Relaxed structures: F-43m SiGe(110) on Fm-3m LiF(100)

3 cells of SiGe(110) on 8 of LiF(100), with [001] along [011]; the film is strained by +1.4% and −4.4% in the plane and +0.5% along its normal. The learned potential PET-MAD placed the film on the substrate, for up to three pairs of terminations. DFT then relaxed up to 6 Å on each side of the interface, with the rest of the substrate held and the rest of the film rigid, and the same atoms of each slab alone.

The interface (F72Ge36H6Li72Si36), relaxed in r2SCAN+rVV10:
222
Lattice="5.6093 0 0 0 11.2186 0 0 0 56" pbc="T T F"
F 1.407 1.402 7.088
F 4.212 1.402 7.088
F 1.407 4.207 7.088
F 4.212 4.207 7.088
F 1.407 7.011 7.088
F 4.212 7.011 7.088
F 1.407 9.816 7.088
F 4.212 9.816 7.088
Li 0.002 2.803 7.17
Li 2.806 2.803 7.17
Li 0.002 5.607 7.17
Li 2.806 5.607 7.17
Li 0.002 8.412 7.17
Li 2.806 8.412 7.17
Li 0.002 11.217 7.17
Li 2.806 11.217 7.17
F 0.003 0 9.115
F 2.807 0 9.115
Li 1.407 1.404 9.104
Li 4.211 1.404 9.104
F 0.003 2.804 9.115
F 2.807 2.804 9.115
Li 1.407 4.209 9.104
Li 4.211 4.209 9.104
F 0.003 5.609 9.115
F 2.807 5.609 9.115
Li 1.407 7.013 9.104
Li 4.211 7.013 9.104
F 0.003 8.413 9.115
F 2.807 8.413 9.115
Li 1.407 9.818 9.104
Li 4.211 9.818 9.104
Li 0 0 11.104
Li 2.805 0 11.104
F 1.402 1.402 11.104
F 4.207 1.402 11.104
Li 0 2.805 11.104
Li 2.805 2.805 11.104
F 1.402 4.207 11.104
F 4.207 4.207 11.104
Li 0 5.609 11.104
Li 2.805 5.609 11.104
F 1.402 7.012 11.104
F 4.207 7.012 11.104
Li 0 8.414 11.104
Li 2.805 8.414 11.104
F 1.402 9.816 11.104
F 4.207 9.816 11.104
F 0 0 13.087
F 2.805 0 13.087
Li 1.402 1.402 13.087
Li 4.207 1.402 13.087
F 0 2.805 13.087
F 2.805 2.805 13.087
Li 1.402 4.207 13.087
Li 4.207 4.207 13.087
F 0 5.609 13.087
F 2.805 5.609 13.087
Li 1.402 7.012 13.087
Li 4.207 7.012 13.087
F 0 8.414 13.087
F 2.805 8.414 13.087
Li 1.402 9.816 13.087
Li 4.207 9.816 13.087
Li 0 0 15.07
Li 2.805 0 15.07
F 1.402 1.402 15.07
F 4.207 1.402 15.07
Li 0 2.805 15.07
Li 2.805 2.805 15.07
F 1.402 4.207 15.07
F 4.207 4.207 15.07
Li 0 5.609 15.07
Li 2.805 5.609 15.07
F 1.402 7.012 15.07
F 4.207 7.012 15.07
Li 0 8.414 15.07
Li 2.805 8.414 15.07
F 1.402 9.816 15.07
F 4.207 9.816 15.07
F 0 0 17.053
F 2.805 0 17.053
Li 1.402 1.402 17.053
Li 4.207 1.402 17.053
F 0 2.805 17.053
F 2.805 2.805 17.053
Li 1.402 4.207 17.053
Li 4.207 4.207 17.053
F 0 5.609 17.053
F 2.805 5.609 17.053
Li 1.402 7.012 17.053
Li 4.207 7.012 17.053
F 0 8.414 17.053
F 2.805 8.414 17.053
Li 1.402 9.816 17.053
Li 4.207 9.816 17.053
Li 0.009 0.001 19.043
Li 2.799 0.003 19.047
F 1.401 1.423 19.043
Li 2.811 2.796 19.04
Li 5.596 2.799 19.038
F 1.399 4.207 19.018
Li 2.811 5.618 19.04
Li 5.596 5.615 19.038
F 1.401 6.992 19.043
F 4.208 6.997 19.05
Li 0.008 8.414 19.042
Li 2.799 8.411 19.048
F 1.408 9.817 19.029
F 4.208 9.817 19.036
F 4.208 1.418 19.05
F 4.203 4.207 19.057
Li 1.389 4.208 20.875
F 0.02 0.015 21
F 2.8 0.016 21.019
Li 4.215 1.39 21.035
Li 4.217 7.027 21.035
F 0.02 8.402 20.999
F 2.8 8.399 21.018
Li 1.42 9.817 21.023
Li 4.204 9.817 21.016
Li 1.396 1.421 21.079
F 2.77 2.83 21.076
F 0.015 2.851 21.1
Li 4.194 4.208 21.106
F 0.016 5.564 21.097
F 2.77 5.585 21.075
Li 1.395 6.994 21.078
F 4.247 9.816 22.925
F 4.235 1.326 22.979
F 4.075 4.209 23.038
F 4.237 7.09 22.976
Li 0.012 8.454 22.965
F 1.405 9.817 22.985
Li 0.012 11.181 22.967
F 1.378 1.483 23.057
Li 2.931 2.615 23.113
Li 2.933 5.802 23.107
F 1.38 6.936 23.055
Li 2.837 8.473 23.073
Li 2.84 11.159 23.075
Li 5.467 2.692 23.262
Li 5.468 5.726 23.273
F 0.605 4.228 24.637
Ge 2.85 2.369 25.911
Ge 2.85 6.094 25.909
Ge 2.875 9.842 25.94
Si 1.4 4.231 26.178
Si 1.648 0.507 26.634
Si 1.648 7.957 26.632
Si 3.987 2.376 28.039
Ge 5.452 4.233 28
Si 3.986 6.091 28.038
Ge 5.423 0.511 28.108
Ge 5.423 7.955 28.106
Si 4.015 9.843 28.08
Ge 2.655 2.381 30.032
Si 1.186 4.234 30.013
Ge 2.655 6.086 30.031
Ge 2.653 9.842 30.043
Si 1.226 0.503 30.063
Si 1.225 7.963 30.063
Ge 5.449 0.494 32.007
Si 4.011 2.364 32.008
Ge 5.449 4.233 32.007
Si 4.011 6.103 32.008
Ge 5.449 7.973 32.007
Si 4.011 9.843 32.008
Si 1.206 0.494 33.972
Ge 2.644 2.364 33.972
Si 1.206 4.233 33.972
Ge 2.644 6.103 33.972
Si 1.206 7.973 33.972
Ge 2.644 9.843 33.972
Ge 5.449 0.494 35.936
Si 4.011 2.364 35.937
Ge 5.449 4.233 35.936
Si 4.011 6.103 35.937
Ge 5.449 7.973 35.936
Si 4.011 9.843 35.937
Si 1.206 0.494 37.901
Ge 2.644 2.364 37.901
Si 1.206 4.233 37.901
Ge 2.644 6.103 37.901
Si 1.206 7.973 37.901
Ge 2.644 9.843 37.901
Ge 5.449 0.494 39.865
Si 4.011 2.364 39.865
Ge 5.449 4.233 39.865
Si 4.011 6.103 39.865
Ge 5.449 7.973 39.865
Si 4.011 9.843 39.865
Si 1.206 0.494 41.83
Ge 2.644 2.364 41.83
Si 1.206 4.233 41.83
Ge 2.644 6.103 41.83
Si 1.206 7.973 41.83
Ge 2.644 9.843 41.83
Ge 5.45 0.495 43.791
Si 4.01 2.365 43.793
Ge 5.45 4.234 43.791
Si 4.01 6.105 43.793
Ge 5.45 7.974 43.791
Si 4.01 9.844 43.793
Si 1.208 0.497 45.755
Ge 2.646 2.366 45.754
Si 1.208 4.236 45.755
Ge 2.646 6.105 45.754
Si 1.208 7.976 45.755
Ge 2.646 9.845 45.754
Ge 5.428 0.5 47.682
Si 4.021 2.369 47.698
Ge 5.428 4.239 47.682
Si 4.021 6.109 47.698
Ge 5.428 7.979 47.682
Si 4.021 9.849 47.698
H 0.711 0.503 48.934
H 3.149 2.371 48.91
H 0.711 4.242 48.934
H 3.149 6.11 48.91
H 0.711 7.982 48.934
H 3.149 9.85 48.91

The strained slab of F-43m SiGe(110) alone (Ge36H6Si36), relaxed in r2SCAN+rVV10:
78
Lattice="5.6093 0 0 0 11.2186 0 0 0 38.4" pbc="T T F"
Ge 2.897 2.365 7.647
Ge 2.897 6.105 7.647
Ge 2.897 9.845 7.645
Si 1.694 0.496 8.459
Si 1.695 4.236 8.46
Si 1.694 7.976 8.459
Si 3.99 2.364 9.848
Si 3.991 6.104 9.848
Si 3.99 9.843 9.847
Ge 5.447 0.494 9.924
Ge 5.447 4.234 9.925
Ge 5.447 7.974 9.924
Si 1.227 0.495 11.896
Ge 2.679 2.364 11.868
Si 1.228 4.234 11.896
Ge 2.679 6.104 11.867
Si 1.227 7.974 11.896
Ge 2.679 9.843 11.867
Ge 5.464 0.494 13.854
Si 4.026 2.364 13.854
Ge 5.464 4.233 13.854
Si 4.026 6.103 13.854
Ge 5.464 7.973 13.854
Si 4.026 9.843 13.854
Si 1.221 0.494 15.818
Ge 2.659 2.364 15.818
Si 1.221 4.233 15.818
Ge 2.659 6.103 15.818
Si 1.221 7.973 15.818
Ge 2.659 9.843 15.818
Ge 5.464 0.494 17.782
Si 4.026 2.364 17.783
Ge 5.464 4.233 17.782
Si 4.026 6.103 17.783
Ge 5.464 7.973 17.782
Si 4.026 9.843 17.783
Si 1.221 0.494 19.747
Ge 2.659 2.364 19.747
Si 1.221 4.233 19.747
Ge 2.659 6.103 19.747
Si 1.221 7.973 19.747
Ge 2.659 9.843 19.747
Ge 5.464 0.494 21.712
Si 4.026 2.364 21.712
Ge 5.464 4.233 21.712
Si 4.026 6.103 21.712
Ge 5.464 7.973 21.712
Si 4.026 9.843 21.712
Si 1.221 0.494 23.676
Ge 2.659 2.364 23.676
Si 1.221 4.233 23.676
Ge 2.659 6.103 23.676
Si 1.221 7.973 23.676
Ge 2.659 9.843 23.676
Ge 5.465 0.495 25.638
Si 4.025 2.365 25.639
Ge 5.465 4.234 25.638
Si 4.025 6.105 25.639
Ge 5.465 7.974 25.638
Si 4.025 9.844 25.639
Si 1.223 0.497 27.601
Ge 2.66 2.366 27.6
Si 1.223 4.236 27.601
Ge 2.66 6.105 27.6
Si 1.223 7.976 27.601
Ge 2.66 9.845 27.6
Ge 5.443 0.5 29.529
Si 4.036 2.369 29.544
Ge 5.443 4.239 29.529
Si 4.036 6.109 29.544
Ge 5.443 7.979 29.529
Si 4.036 9.849 29.544
H 0.726 0.503 30.78
H 3.164 2.371 30.756
H 0.726 4.242 30.78
H 3.164 6.11 30.756
H 0.726 7.982 30.78
H 3.164 9.85 30.756
